Relaxed surfaces of Ag10Te (Cmcm)

Miller indices refer to the conventional cell with roughly a = 4.1 Å, b = 94.7 Å, c = 4.1 Å. A slab's termination, or an adsorbate's site, needn't be the most stable one. Unless it was free, the lattice is the bulk crystal's, which may come from another functional.

A (010) slab (40 Ag and 4 Te atoms), relaxed in r2SCAN+rVV10:
44
Lattice="4.1071 0 0 0 4.1183 0 0 0 59.0523" pbc="T T F"
Ag 1.027 0 7.288
Te 3.08 2.059 7.303
Ag 3.08 2.059 10.144
Te 1.027 0 10.36
Ag 3.08 0 12.453
Ag 1.027 2.059 12.45
Ag 1.027 0 14.472
Ag 3.08 2.059 14.48
Ag 3.08 0 16.485
Ag 1.027 2.059 16.486
Ag 1.027 0 18.485
Ag 3.08 2.059 18.493
Ag 3.08 0 20.495
Ag 1.027 2.059 20.496
Ag 1.027 0 22.501
Ag 3.08 2.059 22.504
Ag 3.08 0 24.505
Ag 1.027 2.059 24.507
Ag 1.027 0 26.516
Ag 3.08 2.059 26.517
Ag 3.08 0 28.521
Ag 1.027 2.059 28.522
Ag 1.027 0 30.532
Ag 3.08 2.059 30.53
Ag 3.08 0 32.536
Ag 1.027 2.059 32.536
Ag 1.027 0 34.548
Ag 3.08 2.059 34.545
Ag 1.027 2.059 36.548
Ag 3.08 0 36.552
Ag 1.027 0 38.558
Ag 3.08 2.059 38.556
Ag 3.08 0 40.567
Ag 1.027 2.059 40.559
Ag 1.027 0 42.567
Ag 3.08 2.059 42.566
Ag 3.08 0 44.581
Ag 1.027 2.059 44.573
Ag 1.027 0 46.599
Ag 3.08 2.059 46.602
Te 3.08 0 48.693
Ag 1.027 2.059 48.908
Te 1.027 2.059 51.749
Ag 3.08 0 51.765

A (110) slab (120 Ag and 12 Te atoms), relaxed in r2SCAN+rVV10 with the first 48 atoms held:
132
Lattice="4.1071 0 0 0 47.4999 0 0 0 26.6484" pbc="T T F"
Te 1.027 25.286 11.095
Ag 1.027 28.153 11.22
Ag 3.08 30.339 11.314
Ag 1.027 32.358 11.402
Ag 3.08 34.367 11.489
Ag 1.027 36.374 11.576
Ag 3.08 38.379 11.663
Ag 1.027 40.387 11.75
Ag 3.08 42.394 11.838
Ag 1.027 44.4 11.925
Ag 3.08 46.408 12.012
Ag 1.027 0.914 12.099
Ag 3.08 2.921 12.186
Ag 1.027 4.927 12.273
Ag 3.08 6.934 12.36
Ag 1.027 8.942 12.447
Ag 3.08 10.947 12.534
Ag 1.027 12.955 12.621
Ag 3.08 14.963 12.708
Ag 1.027 16.983 12.796
Ag 3.08 19.169 12.891
Te 3.08 22.036 13.015
Ag 3.08 25.016 13.145
Te 3.08 28.092 13.278
Ag 1.027 30.249 13.372
Ag 3.08 32.267 13.459
Ag 1.027 34.278 13.546
Ag 3.08 36.279 13.633
Ag 1.027 38.288 13.72
Ag 3.08 40.295 13.808
Ag 1.027 42.301 13.895
Ag 3.08 44.311 13.982
Ag 1.027 46.317 14.069
Ag 3.08 0.826 14.156
Ag 1.027 2.831 14.243
Ag 3.08 4.841 14.33
Ag 1.027 6.847 14.417
Ag 3.08 8.855 14.504
Ag 1.027 10.864 14.592
Ag 3.08 12.865 14.678
Ag 1.027 14.876 14.766
Ag 3.08 16.894 14.853
Te 1.027 19.051 14.947
Ag 1.027 22.127 15.08
Te 1.027 25.107 15.21
Ag 1.027 27.974 15.334
Ag 3.08 30.16 15.429
Ag 1.027 32.18 15.516
Ag 3.08 30.749 7.285
Ag 1.027 32.66 7.329
Ag 3.08 34.594 7.41
Ag 1.027 36.575 7.496
Ag 3.08 38.574 7.589
Ag 1.027 40.572 7.676
Ag 3.08 42.578 7.771
Ag 1.027 44.579 7.853
Ag 3.08 46.585 7.943
Ag 1.027 1.089 8.027
Te 3.08 21.854 7.984
Ag 3.08 3.096 8.116
Ag 1.027 5.099 8.205
Ag 3.08 7.108 8.288
Ag 1.027 9.113 8.375
Ag 3.08 11.12 8.455
Ag 1.027 13.117 8.542
Ag 3.08 15.105 8.616
Ag 1.027 17.057 8.684
Ag 3.08 19.177 8.667
Te 3.08 28.484 8.971
Ag 1.027 30.438 9.266
Ag 3.08 32.503 9.391
Ag 1.027 34.492 9.454
Ag 3.08 36.476 9.521
Ag 1.027 38.477 9.611
Ag 3.08 40.478 9.699
Ag 1.027 21.832 9.778
Ag 1.027 42.483 9.785
Ag 3.08 44.49 9.873
Ag 3.08 1.005 10.046
Ag 1.027 46.495 9.96
Ag 1.027 3.008 10.134
Ag 3.08 5.018 10.22
Ag 1.027 7.022 10.308
Ag 3.08 9.031 10.395
Ag 1.027 11.039 10.478
Ag 3.08 23.478 10.548
Ag 3.08 13.033 10.57
Ag 1.027 15.029 10.668
Ag 3.08 17.053 10.723
Te 1.027 19.142 10.782
Ag 3.08 34.171 15.616
Ag 1.027 36.202 15.679
Ag 3.08 38.2 15.77
Ag 1.027 40.213 15.859
Ag 3.08 42.215 15.944
Ag 1.027 44.222 16.034
Ag 3.08 46.228 16.121
Ag 1.027 0.736 16.208
Ag 3.08 2.743 16.297
Ag 1.027 4.749 16.382
Ag 3.08 6.752 16.472
Ag 1.027 8.756 16.559
Ag 3.08 10.752 16.643
Ag 1.027 12.75 16.717
Ag 3.08 14.767 16.777
Ag 1.027 16.844 16.941
Ag 3.08 18.873 17.148
Te 3.08 21.803 17.146
Ag 3.08 25.062 17.13
Ag 1.027 30.13 17.299
Ag 3.08 32.143 17.601
Ag 1.027 34.123 17.615
Ag 3.08 36.113 17.699
Ag 1.027 38.113 17.788
Ag 3.08 40.122 17.874
Ag 1.027 42.128 17.964
Ag 3.08 44.134 18.049
Ag 1.027 46.141 18.138
Ag 3.08 0.649 18.225
Ag 1.027 2.655 18.312
Ag 3.08 4.661 18.4
Ag 1.027 20.378 18.377
Ag 1.027 27.614 18.408
Ag 1.027 6.663 18.49
Ag 3.08 8.673 18.578
Ag 1.027 10.672 18.663
Ag 3.08 12.679 18.737
Ag 1.027 14.618 18.796
Ag 3.08 16.55 18.936
Te 1.027 25.03 18.925
Te 3.08 29.543 19.015
Te 1.027 18.097 19.851
